Relaxed structures from a DFT study of one In atom on free-standing graphene with a Stone-Wales defect

They can include metastable forms and reference structures, such as a clean host or a free molecule. Learned potentials proposed many of the starting structures, and made any amorphous part.

A slab (C72In), relaxed in r2SCAN+rVV10:
73
Lattice="14.7285 0 0 -7.3642 12.7552 0 0 0 14" pbc="T T F"
C 6.642 10.068 5.564
C 5.418 10.774 5.566
C 6.707 8.7 5.666
C 4.201 10.147 5.668
C 5.477 8.033 5.782
C 7.968 8.084 5.85
C 4.238 8.749 5.783
C 7.728 10.919 5.783
C 5.613 12.141 5.786
C 9.145 8.886 5.95
C 3.037 10.931 5.853
C 7.067 12.214 5.887
C 11.805 0.254 5.971
C 8.005 6.679 6.006
C -5.663 10.339 5.969
C 1.802 10.261 6.009
C 3.143 12.352 5.952
C 9.269 0.321 6.107
C 6.78 5.978 6.105
C 9.244 5.985 6.123
C 5.528 6.667 6.057
C 3.029 8.109 6.058
C -4.337 8.176 6.104
C 1.807 8.849 6.107
C 0.581 10.986 6.126
C 9.3 1.731 6.19
C 11.823 1.689 6.182
C 10.563 2.413 6.205
C 10.522 3.847 6.248
C 9.278 4.563 6.202
C 10.442 6.734 6.161
C -3.131 8.908 6.189
C -3.172 10.343 6.205
C -0.667 10.305 6.204
C -4.43 11.072 6.182
C 0.63 12.398 6.164
C 6.76 0.356 6.304
C 0.344 0.571 6.34
C 8.057 2.448 6.282
C 8.046 3.864 6.258
C 6.809 4.579 6.29
C 11.728 4.579 6.337
C -3.051 6.021 6.301
C 4.315 6.02 6.333
C 3.076 6.736 6.333
C -1.889 8.19 6.282
C 0.581 8.174 6.291
C -0.657 8.889 6.259
C -1.91 11.025 6.25
C -1.879 12.434 6.34
C 6.809 1.767 6.371
C 13.056 2.42 6.403
C -1.854 6.769 6.37
C -4.413 12.506 6.404
C 4.247 0.402 6.488
C 5.589 2.489 6.532
C -1.755 3.867 6.486
C 5.584 3.903 6.491
C -0.619 6.073 6.531
C 0.608 6.776 6.491
C 1.779 0.615 6.581
C -0.337 1.835 6.582
C 4.362 4.642 6.584
C 1.859 6.087 6.584
C 4.351 1.817 6.658
C -0.582 4.665 6.657
C 3.149 3.996 6.832
C 1.906 4.713 6.832
C 1.963 1.961 6.901
C 3.184 2.592 6.875
C 0.737 2.669 6.901
C 0.673 4.042 6.875
In 6.933 12.105 8.436

A slab (C72In), relaxed in r2SCAN+rVV10:
73
Lattice="14.7285 0 0 -7.3642 12.7552 0 0 0 14" pbc="T T F"
C 6.631 10.075 5.571
C 5.407 10.781 5.571
C 6.696 8.707 5.668
C 4.19 10.154 5.667
C 5.467 8.04 5.778
C 4.227 8.755 5.777
C 7.717 10.926 5.796
C 5.602 12.147 5.796
C 7.957 8.091 5.854
C 3.026 10.938 5.852
C 7.054 12.221 5.9
C 11.793 0.261 5.978
C 7.995 6.686 6.008
C 3.018 8.116 6.049
C 9.135 8.893 5.956
C -5.673 10.345 5.978
C 1.791 10.268 6.005
C 3.132 12.359 5.955
C 9.258 0.327 6.108
C 6.769 5.985 6.103
C 9.233 5.991 6.126
C 5.517 6.673 6.051
C -4.348 8.182 6.109
C 1.796 8.856 6.1
C 0.57 10.993 6.123
C 9.289 1.737 6.192
C 11.812 1.695 6.189
C 10.552 2.419 6.21
C 9.267 4.57 6.204
C 10.431 6.74 6.164
C -3.142 8.914 6.191
C -3.183 10.349 6.208
C -0.678 10.312 6.201
C -1.921 11.031 6.25
C -4.441 11.078 6.188
C 0.619 12.405 6.162
C 6.749 0.363 6.301
C 8.046 2.455 6.281
C 8.035 3.871 6.258
C 10.511 3.853 6.252
C 6.798 4.586 6.285
C 11.717 4.585 6.34
C -3.062 6.028 6.302
C 4.305 6.027 6.322
C 3.065 6.742 6.322
C -1.899 8.197 6.28
C 0.57 8.181 6.283
C -0.667 8.896 6.255
C -1.89 12.441 6.338
C 0.331 0.575 6.361
C 6.798 1.774 6.367
C 13.046 2.425 6.409
C -1.865 6.775 6.367
C -4.425 12.512 6.408
C 4.235 0.409 6.485
C 5.578 2.496 6.524
C -1.766 3.874 6.487
C 5.574 3.91 6.482
C -0.63 6.08 6.524
C 0.597 6.783 6.48
C 1.768 0.621 6.587
C -0.349 1.843 6.588
C 4.34 1.824 6.649
C 4.351 4.649 6.571
C -0.593 4.671 6.65
C 1.848 6.094 6.57
C 3.138 4.003 6.816
C 1.896 4.72 6.816
C 1.953 1.969 6.892
C 3.173 2.6 6.862
C 0.727 2.677 6.892
C 0.663 4.049 6.862
In 6.932 12.012 8.429

A slab (C72In, net moment 1 μB), relaxed in r2SCAN+rVV10:
73
Lattice="14.7285 0 0 -7.3642 12.7552 0 0 0 14" pbc="T T F"
C 6.69 8.693 5.345
C 4.182 10.141 5.345
C 6.627 10.061 5.263
C 5.398 10.771 5.263
C 5.458 8.024 5.439
C 4.218 8.74 5.439
C 7.948 8.074 5.539
C 3.016 10.921 5.538
C 7.706 10.909 5.506
C 5.593 12.129 5.506
C 11.79 0.234 5.698
C 5.507 6.655 5.704
C 7.986 6.666 5.685
C 3.009 8.098 5.704
C 9.121 8.874 5.66
C 1.778 10.25 5.684
C -5.695 10.329 5.698
C 7.035 12.187 5.66
C 3.123 12.337 5.66
C 9.248 0.305 5.813
C 6.76 5.965 5.766
C 9.222 5.971 5.815
C -4.361 8.163 5.813
C 1.784 8.838 5.765
C 0.558 10.973 5.815
C 9.278 1.716 5.898
C 11.803 1.671 5.919
C 10.542 2.398 5.924
C 8.026 3.851 5.942
C 9.256 4.549 5.897
C 10.419 6.721 5.863
C -3.154 8.895 5.898
C -0.679 8.877 5.942
C -3.196 10.33 5.924
C -0.69 10.292 5.897
C -4.456 11.058 5.919
C 0.609 12.385 5.863
C 6.739 0.344 6.003
C 8.037 2.434 5.975
C 10.501 3.832 5.959
C 6.789 4.566 5.952
C 11.706 4.566 6.048
C -3.074 6.009 6.004
C 4.294 6.008 5.97
C 3.055 6.724 5.969
C -1.912 8.179 5.975
C 0.558 8.164 5.952
C -1.934 11.011 5.959
C -1.9 12.422 6.048
C 0.308 0.535 6.127
C 6.789 1.754 6.061
C 13.026 2.404 6.142
C 5.563 3.891 6.147
C -1.877 6.758 6.061
C 0.587 6.764 6.147
C -4.433 12.484 6.142
C 4.225 0.387 6.202
C 5.569 2.478 6.207
C -1.779 3.853 6.202
C 4.341 4.631 6.225
C -0.64 6.063 6.207
C 1.838 6.076 6.225
C 1.75 0.594 6.326
C -0.362 1.813 6.326
C 4.331 1.807 6.347
C -0.602 4.655 6.347
C 3.13 3.986 6.484
C 1.885 4.705 6.484
C 1.946 1.954 6.611
C 3.171 2.587 6.557
C 0.717 2.663 6.611
C 0.653 4.041 6.557
In 0.56 0.972 8.737

A slab (C72In), relaxed in r2SCAN+rVV10:
73
Lattice="14.7285 0 0 -7.3642 12.7552 0 0 0 14" pbc="T T F"
C 6.617 10.098 5.547
C 5.393 10.804 5.548
C 6.682 8.728 5.61
C 4.175 10.175 5.611
C 5.451 8.058 5.685
C 4.21 8.774 5.686
C 7.941 8.11 5.805
C 7.699 10.944 5.804
C 3.01 10.957 5.808
C 5.585 12.165 5.805
C 5.499 6.687 5.941
C 7.978 6.703 5.944
C 2.999 8.131 5.942
C 9.117 8.91 5.936
C 1.773 10.285 5.946
C 7.036 12.236 5.93
C 3.115 12.375 5.938
C 11.776 0.277 5.982
C 6.751 6 6.012
C 1.777 8.872 6.014
C -5.692 10.362 5.981
C 9.241 0.343 6.089
C 9.215 6.008 6.081
C 10.413 6.757 6.135
C -4.366 8.199 6.087
C 0.553 11.01 6.084
C 0.602 12.421 6.137
C 11.795 1.71 6.195
C 9.272 1.753 6.173
C 10.535 2.436 6.199
C 8.029 2.472 6.244
C 8.018 3.887 6.204
C 10.494 3.87 6.232
C 6.78 4.601 6.204
C 9.25 4.586 6.163
C 4.284 6.039 6.203
C 3.045 6.755 6.203
C -1.917 8.214 6.243
C 0.552 8.197 6.205
C -3.161 8.931 6.172
C -0.685 8.912 6.204
C -0.696 10.328 6.165
C -3.201 10.366 6.199
C -1.938 11.048 6.233
C -4.459 11.094 6.195
C 6.732 0.379 6.278
C 6.781 1.79 6.331
C 11.699 4.602 6.321
C -3.08 6.044 6.276
C -1.883 6.792 6.329
C -1.907 12.457 6.323
C 0.311 0.588 6.4
C 13.028 2.442 6.419
C 5.554 3.926 6.399
C 0.58 6.798 6.399
C -4.443 12.528 6.419
C 4.219 0.425 6.477
C 5.56 2.514 6.471
C -1.784 3.891 6.476
C 4.331 4.665 6.47
C -0.646 6.097 6.471
C 1.831 6.108 6.47
C 1.752 0.637 6.61
C 4.323 1.843 6.617
C -0.367 1.86 6.61
C -0.609 4.69 6.616
C 3.122 4.023 6.739
C 1.88 4.739 6.739
C 3.158 2.622 6.824
C 0.648 4.07 6.824
C 1.939 1.991 6.89
C 0.712 2.699 6.89
In 6.875 12.024 8.453

A slab (C72In), relaxed in r2SCAN+rVV10:
73
Lattice="14.7285 0 0 -7.3642 12.7552 0 0 0 14" pbc="T T F"
In 0.369 0.784 5.557
C 6.684 8.71 7.149
C 6.621 10.082 7.099
C 4.174 10.16 7.148
C 5.394 10.791 7.098
C 5.452 8.04 7.216
C 4.21 8.757 7.216
C 7.941 8.09 7.36
C 3.008 10.937 7.359
C 7.698 10.919 7.395
C 5.581 12.142 7.394
C 5.5 6.67 7.477
C 7.978 6.682 7.498
C 2.999 8.114 7.476
C 9.115 8.888 7.512
C 1.771 10.266 7.497
C 3.113 12.353 7.511
C 11.773 0.25 7.58
C 6.751 5.98 7.557
C 9.214 5.987 7.646
C 1.776 8.852 7.556
C -5.698 10.337 7.58
C 0.551 10.989 7.646
C 7.02 12.188 7.618
C 9.238 0.321 7.663
C 9.248 4.565 7.733
C 4.285 6.022 7.736
C 3.045 6.737 7.736
C 10.411 6.735 7.706
C -4.368 8.177 7.664
C -0.698 10.307 7.733
C 0.599 12.4 7.705
C 6.729 0.358 7.846
C 9.269 1.731 7.753
C 11.789 1.684 7.803
C 10.532 2.413 7.791
C 8.027 2.45 7.813
C 10.491 3.848 7.813
C 8.016 3.867 7.767
C 6.779 4.582 7.754
C -3.082 6.022 7.846
C -1.918 8.192 7.813
C 0.551 8.177 7.754
C -3.163 8.909 7.753
C -0.687 8.891 7.767
C -3.204 10.343 7.791
C -1.941 11.025 7.813
C -4.464 11.068 7.803
C 6.778 1.769 7.894
C 5.553 3.907 7.943
C 11.697 4.58 7.898
C -1.884 6.771 7.894
C 0.58 6.778 7.943
C -1.91 12.435 7.898
C 13.022 2.416 8.018
C 5.558 2.494 8.024
C 4.331 4.647 8.005
C -0.646 6.076 8.024
C 1.832 6.09 8.005
C -4.446 12.502 8.018
C 4.216 0.404 8.052
C 0.295 0.541 8.084
C -1.786 3.869 8.052
C 1.746 0.614 8.2
C -0.368 1.835 8.2
C 4.322 1.823 8.171
C -0.609 4.67 8.171
C 3.122 4.006 8.27
C 1.881 4.722 8.27
C 1.94 1.977 8.443
C 3.158 2.606 8.364
C 0.716 2.684 8.443
C 0.651 4.053 8.363

A slab (C72In), relaxed in r2SCAN+rVV10:
73
Lattice="14.7285 0 0 -7.3642 12.7552 0 0 0 14" pbc="T T F"
C 4.321 0.337 5.843
C 6.773 0.337 5.818
C 9.224 0.336 5.801
C 11.676 0.332 5.808
C 14.146 0.333 5.834
C -0.582 1.759 5.82
C 1.87 1.755 5.842
C 4.321 1.754 5.838
C 6.773 1.754 5.813
C 9.224 1.754 5.793
C 11.676 1.758 5.796
C 0.646 2.468 5.828
C 3.095 2.464 5.839
C 5.547 2.463 5.825
C 7.999 2.464 5.799
C 10.448 2.468 5.788
C 12.911 2.473 5.801
C -1.817 3.89 5.796
C 0.64 3.884 5.819
C 3.093 3.881 5.834
C 5.547 3.88 5.824
C 8 3.88 5.801
C 10.454 3.883 5.787
C -0.588 4.594 5.805
C 1.867 4.591 5.827
C 4.32 4.589 5.832
C 6.773 4.589 5.816
C 9.227 4.591 5.795
C 11.682 4.593 5.79
C -3.045 6.008 5.8
C -0.589 6.009 5.808
C 1.865 6.007 5.825
C 4.319 6.006 5.833
C 6.774 6.005 5.825
C 9.229 6.007 5.808
C -1.817 6.716 5.807
C 0.638 6.716 5.817
C 3.092 6.715 5.831
C 5.547 6.714 5.835
C 8.001 6.715 5.824
C 10.455 6.716 5.81
C -4.272 8.132 5.828
C -1.817 8.132 5.819
C 0.637 8.132 5.82
C 3.091 8.13 5.832
C 5.547 8.13 5.842
C 8.003 8.13 5.84
C -3.045 8.841 5.83
C -0.59 8.841 5.821
C 1.864 8.839 5.825
C 4.319 8.838 5.838
C 6.775 8.838 5.846
C 9.229 8.839 5.842
C -3.044 10.257 5.841
C -0.591 10.257 5.825
C 1.863 10.255 5.821
C 4.318 10.253 5.833
C 6.776 10.253 5.849
C -1.818 10.967 5.834
C 0.636 10.966 5.819
C 3.089 10.962 5.82
C 5.547 10.957 5.839
C -1.817 12.383 5.833
C 0.635 12.382 5.811
C 3.084 12.378 5.808
C 5.547 12.374 5.827
C 1.869 0.337 5.851
C -5.497 10.255 5.854
C -4.271 10.966 5.852
C 8.004 10.963 5.855
C -6.718 12.378 5.851
C -4.269 12.382 5.853
In 12.885 1.062 8.213

A slab (C72), relaxed in r2SCAN+rVV10:
72
Lattice="14.7285 0 0 -7.3642 12.7552 0 0 0 14" pbc="T T F"
C 1.865 0.337 7.025
C 4.319 0.337 7.018
C 6.774 0.337 6.998
C 9.229 0.337 6.985
C 11.684 0.337 6.992
C 14.138 0.337 7.012
C -0.59 1.754 7.002
C 1.865 1.754 7.017
C 4.319 1.754 7.011
C 6.774 1.754 6.99
C 9.229 1.754 6.975
C 11.684 1.754 6.981
C 0.637 2.463 7.007
C 3.092 2.463 7.013
C 5.547 2.463 6.998
C 8.001 2.463 6.977
C 10.456 2.463 6.972
C 12.911 2.463 6.986
C -1.817 3.88 6.983
C 0.637 3.88 7.002
C 3.092 3.88 7.008
C 5.547 3.88 6.996
C 8.002 3.88 6.978
C 10.456 3.88 6.972
C -0.59 4.589 6.992
C 1.865 4.589 7.006
C 4.319 4.589 7.004
C 6.774 4.589 6.989
C 9.229 4.589 6.975
C 11.684 4.589 6.977
C -3.045 6.006 6.987
C -0.59 6.006 6.996
C 1.865 6.006 7.007
C 4.32 6.006 7.007
C 6.774 6.006 6.998
C 9.229 6.006 6.988
C -1.818 6.715 6.996
C 0.637 6.715 7.004
C 3.092 6.715 7.01
C 5.547 6.715 7.007
C 8.001 6.715 6.999
C 10.456 6.715 6.993
C -4.272 8.132 7.01
C -1.817 8.132 7.007
C 0.637 8.132 7.008
C 3.092 8.132 7.012
C 5.547 8.132 7.015
C 8.002 8.132 7.014
C -3.045 8.84 7.014
C -0.59 8.84 7.009
C 1.865 8.84 7.01
C 4.319 8.84 7.015
C 6.774 8.84 7.019
C 9.229 8.84 7.019
C -5.499 10.258 7.029
C -3.045 10.258 7.022
C -0.59 10.258 7.01
C 1.865 10.258 7.005
C 4.32 10.258 7.012
C 6.774 10.258 7.024
C -4.272 10.966 7.028
C -1.818 10.966 7.016
C 0.637 10.966 7.004
C 3.092 10.966 7.003
C 5.547 10.966 7.016
C 8.001 10.966 7.028
C -6.727 12.383 7.025
C -4.272 12.383 7.027
C -1.817 12.383 7.012
C 0.637 12.383 6.994
C 3.092 12.383 6.992
C 5.547 12.383 7.007
